Relaxed structures from a DFT study of CoCp(CO)2 adsorbed on Ir(111), with a quarter layer of O in fcc hollows (2×2)

They can include metastable forms and reference structures, such as a clean host or a free molecule. Learned potentials proposed many of the starting structures, and made any amorphous part.

A slab (Ir64O4), relaxed in vdW-DF2 with the first 32 atoms held:
68
Lattice="11.2731 0 0 -5.6365 9.7628 0 0 0 30.1484" pbc="T T F"
Ir 0 1.627 5.198
Ir 2.818 1.627 5.198
Ir 5.637 1.627 5.198
Ir 8.455 1.627 5.198
Ir -1.409 4.068 5.198
Ir 1.409 4.068 5.198
Ir 4.227 4.068 5.198
Ir 7.045 4.068 5.198
Ir -2.818 6.509 5.198
Ir 0 6.509 5.198
Ir 2.818 6.509 5.198
Ir 5.637 6.509 5.198
Ir -4.227 8.949 5.198
Ir -1.409 8.949 5.198
Ir 1.409 8.949 5.198
Ir 4.227 8.949 5.198
Ir 1.409 0.814 7.499
Ir 4.227 0.814 7.499
Ir 7.045 0.814 7.499
Ir 9.864 0.814 7.499
Ir 0 3.254 7.499
Ir 2.818 3.254 7.499
Ir 5.637 3.254 7.499
Ir 8.455 3.254 7.499
Ir -1.409 5.695 7.499
Ir 1.409 5.695 7.499
Ir 4.227 5.695 7.499
Ir 7.045 5.695 7.499
Ir -2.818 8.136 7.499
Ir 0 8.136 7.499
Ir 2.818 8.136 7.499
Ir 5.637 8.136 7.499
Ir 2.827 0.005 9.741
Ir 4.238 2.446 9.747
Ir -0.01 4.87 9.744
Ir 2.84 4.88 9.739
Ir 8.454 4.88 9.742
Ir 1.423 7.329 9.745
Ir 1.405 2.417 9.776
Ir 7.048 2.439 9.777
Ir 9.861 2.424 9.754
Ir 5.646 4.902 9.774
Ir -1.427 7.332 9.771
Ir 4.239 7.349 9.767
Ir 7.022 7.321 9.777
Ir 2.838 9.748 9.764
Ir 0.028 9.754 9.756
Ir 5.631 9.754 9.774
Ir -1.356 4.056 12.012
Ir 1.402 4.069 12.001
Ir 4.192 4.107 12.001
Ir 2.749 6.441 12.026
Ir -0.033 6.498 12.007
Ir 1.481 8.91 12.041
Ir -4.168 8.954 11.978
Ir 0.093 1.562 12.055
Ir 2.719 1.701 12.116
Ir 5.718 1.672 12.114
Ir 8.343 1.666 12.063
Ir 7.026 3.957 12.099
Ir -2.707 6.571 12.092
Ir -1.38 8.836 12.116
Ir 5.381 6.81 12.168
O 9.802 0.571 13.079
O 6.988 5.763 13.113
O 4.234 0.827 13.249
Ir 3.7 8.399 13.523
O 3.581 7.996 15.21
